Relaxed surfaces of SrNi4O8 (R-3m)

Miller indices refer to the conventional cell with roughly a = 5.7 Å, c = 17.9 Å. A slab's termination, or an adsorbate's site, needn't be the most stable one. Unless it was free, the lattice is the bulk crystal's, which may come from another functional.

A (0001) slab with NH3 added as an adsorbate (H3NNi16O32Sr4), relaxed in r2SCAN with the first 35 atoms held:
56
Lattice="5.6634 0 0 0 9.8069 0 0 0 27.3106" pbc="T T F"
Sr 0 0.256 6.765
O 0 8.378 8.32
O 2.832 8.415 8.329
O 1.355 0.907 8.47
O 4.308 0.907 8.47
O 1.405 5.692 8.524
O 4.258 5.692 8.524
O 0 3.316 8.56
O 2.832 3.422 8.559
Ni 0 6.567 9.403
Ni 2.832 6.576 9.352
Ni 1.421 9.069 9.367
Ni 4.243 9.069 9.367
Ni 0 1.72 9.517
Ni 2.832 1.733 9.542
Ni 1.419 4.139 9.516
Ni 4.244 4.139 9.516
O 1.429 7.462 10.271
O 4.234 7.462 10.271
O 0 0.015 10.38
O 2.832 9.726 10.391
O 1.322 2.539 10.517
O 4.342 2.539 10.517
O 0 4.883 10.511
O 2.832 4.863 10.494
Sr 2.832 8.057 12.326
Sr 0 3.38 12.484
O 0 6.574 14.317
O 2.832 6.554 14.3
O 1.51 8.898 14.294
O 4.153 8.898 14.294
O 2.832 1.614 14.431
O 0 1.71 14.42
O 1.403 3.975 14.539
O 4.261 3.975 14.539
Ni 1.413 7.296 15.291
Ni 4.252 7.295 15.293
Ni 2.832 9.723 15.294
Ni 5.658 9.713 15.265
Ni 1.412 2.368 15.442
Ni 2.832 4.862 15.413
Ni 4.249 2.366 15.451
Ni 0 4.856 15.46
O 2.838 8.11 16.244
O 1.475 0.727 16.322
O 4.175 0.724 16.35
O 1.427 5.744 16.29
O 4.238 5.742 16.289
O 0.003 8.016 16.259
O 0.001 3.022 16.481
O 2.827 3.057 16.487
Sr 2.782 1.338 18.11
H 2.319 8.24 18.138
H 0.827 8.709 18.203
N 1.685 8.759 18.761
H 1.531 8.155 19.56

A (0001) slab with NH3 added as an adsorbate (H3NNi16O32Sr4), relaxed in HSE06+D4 with the first 35 atoms held:
56
Lattice="5.6634 0 0 0 9.8069 0 0 0 27.3106" pbc="T T F"
Sr 0 0.256 6.765
O 0 8.378 8.32
O 2.832 8.415 8.329
O 1.355 0.907 8.47
O 4.308 0.907 8.47
O 1.405 5.692 8.524
O 4.258 5.692 8.524
O 0 3.316 8.56
O 2.832 3.422 8.559
Ni 0 6.567 9.403
Ni 2.832 6.576 9.352
Ni 1.421 9.069 9.367
Ni 4.243 9.069 9.367
Ni 0 1.72 9.517
Ni 2.832 1.733 9.542
Ni 1.419 4.139 9.516
Ni 4.244 4.139 9.516
O 1.429 7.462 10.271
O 4.234 7.462 10.271
O 0 0.015 10.38
O 2.832 9.726 10.391
O 1.322 2.539 10.517
O 4.342 2.539 10.517
O 0 4.883 10.511
O 2.832 4.863 10.494
Sr 2.832 8.057 12.326
Sr 0 3.38 12.484
O 0 6.574 14.317
O 2.832 6.554 14.3
O 1.51 8.898 14.294
O 4.153 8.898 14.294
O 2.832 1.614 14.431
O 0 1.71 14.42
O 1.403 3.975 14.539
O 4.261 3.975 14.539
Ni 1.409 7.295 15.274
Ni 4.256 7.295 15.276
Ni 2.832 9.722 15.276
Ni 5.658 9.713 15.272
Ni 1.411 2.361 15.426
Ni 4.25 2.36 15.434
Ni 0 4.855 15.449
Ni 2.832 4.863 15.397
O 0.003 7.982 16.242
O 2.837 8.122 16.208
O 1.498 0.737 16.299
O 4.152 0.734 16.328
O 1.43 5.746 16.261
O 4.235 5.744 16.261
O 0.001 2.993 16.454
O 2.827 3.044 16.457
Sr 2.781 1.345 18.083
H 2.334 8.268 18.068
H 0.83 8.689 18.196
N 1.708 8.764 18.717
H 1.604 8.157 19.521
